Relaxed structures from a DFT study of a 5-layer stack of WS2 in AbA BcB AbA BcB CbC stacking; sites lettered from the bottom, anions in capitals

They can include metastable forms, forms that only their symmetry keeps from distorting, and reference structures, such as a clean host or a free molecule. Many lattices were held, and may come from another functional.

A free-standing sheet (10 S and 5 W atoms), relaxed in r2SCAN+rVV10:
15
Lattice="2.7482 -1.5867 0 2.7482 1.5867 0 0 0 43" pbc="T T F"
S 0 0 7.426
W 1.832 0 8.991
S 0 0 10.556
S 1.832 0 13.685
W 3.664 0 15.249
S 1.832 0 16.814
S 0 0 19.934
W 1.832 0 21.499
S 0 0 23.063
S 1.832 0 26.183
W 3.664 0 27.747
S 1.832 0 29.313
S 3.664 0 32.449
W 1.832 0 34.014
S 3.664 0 35.579

A free-standing sheet (10 S and 5 W atoms), relaxed in rev-vdW-DF2:
15
Lattice="2.7455 -1.5851 0 2.7455 1.5851 0 0 0 43" pbc="T T F"
S 0 0 7.502
W 1.83 0 9.08
S 0 0 10.66
S 1.83 0 13.711
W 3.661 0 15.29
S 1.83 0 16.869
S 0 0 19.919
W 1.83 0 21.499
S 0 0 23.078
S 1.83 0 26.129
W 3.661 0 27.707
S 1.83 0 29.288
S 3.661 0 32.344
W 1.83 0 33.924
S 3.661 0 35.502

A free-standing sheet (10 S and 5 W atoms), relaxed in optB86b-vdW:
15
Lattice="2.7439 -1.5842 0 2.7439 1.5842 0 0 0 43" pbc="T T F"
S 0 0 7.466
W 1.829 0 9.045
S 0 0 10.625
S 1.829 0 13.692
W 3.659 0 15.272
S 1.829 0 16.852
S 0 0 19.918
W 1.829 0 21.498
S 0 0 23.078
S 1.829 0 26.145
W 3.659 0 27.724
S 1.829 0 29.305
S 3.659 0 32.38
W 1.829 0 33.961
S 3.659 0 35.54

A free-standing sheet (10 S and 5 W atoms), relaxed in LDA:
15
Lattice="2.7114 -1.5654 0 2.7114 1.5654 0 0 0 43" pbc="T T F"
S 0 0 7.79
W 1.808 0 9.354
S 0 0 10.921
S 1.808 0 13.857
W 3.615 0 15.423
S 1.808 0 16.989
S 0 0 19.931
W 1.808 0 21.497
S 0 0 23.064
S 1.808 0 26.006
W 3.615 0 27.571
S 1.808 0 29.139
S 3.615 0 32.087
W 1.808 0 33.654
S 3.615 0 35.218
